Relaxed structures from a DFT study of gaseous Ni(PF3)3; name: tris(trifluorophosphine)nickel

They can include metastable forms and fragments. An ion may have rearranged or come apart. Learned potentials proposed many of the starting structures.

The neutral form of Ni(PF3)3 (9 F, 1 Ni and 3 P atoms, singlet), relaxed in ωB97X-D3(BJ):
13
pbc="F F F"
Ni 0.015 -0.001 0.028
F 3.036 0.097 1.007
P 1.54 -0.027 1.451
F 1.512 1.112 2.522
F 1.727 -1.244 2.418
F -2.187 -2.034 -0.961
P -1.695 -1.172 0.25
F -1.795 -2.294 1.34
F -3.03 -0.43 0.585
F -1.05 2.036 -2.151
P 0.178 1.188 -1.676
F 1.253 2.323 -1.797
F 0.496 0.445 -3.015

The cation of Ni(PF3)3 (9 F, 1 Ni and 3 P atoms, charge +1, doublet), relaxed in ωB97X-D3(BJ):
13
pbc="F F F"
Ni -0.381 -0.035 -0.399
F 2.355 1.067 0.972
P 1.169 0.111 1.213
F 0.678 0.578 2.596
F 1.898 -1.198 1.568
F -2.065 -2.823 -0.153
P -1.833 -1.479 0.554
F -1.434 -1.936 1.97
F -3.27 -0.982 0.778
F 0.684 2.806 -1.471
P 0.5 1.354 -1.944
F 1.923 0.988 -2.399
F -0.224 1.546 -3.285

The anion of Ni(PF3)3 (9 F, 1 Ni and 3 P atoms, charge -1, doublet), relaxed in ωB97X-D3(BJ):
13
pbc="F F F"
Ni -0.009 0.029 0.013
F 3.024 -0.276 0.879
P 1.507 -0.109 1.348
F 1.85 1.054 2.394
F 1.552 -1.27 2.439
F -2.65 -1.478 -0.869
P -1.725 -0.997 0.337
F -1.725 -2.393 1.107
F -2.945 -0.404 1.19
F -0.719 0.877 -2.954
P 0.208 1.118 -1.681
F 0.046 2.711 -1.712
F 1.584 1.138 -2.49
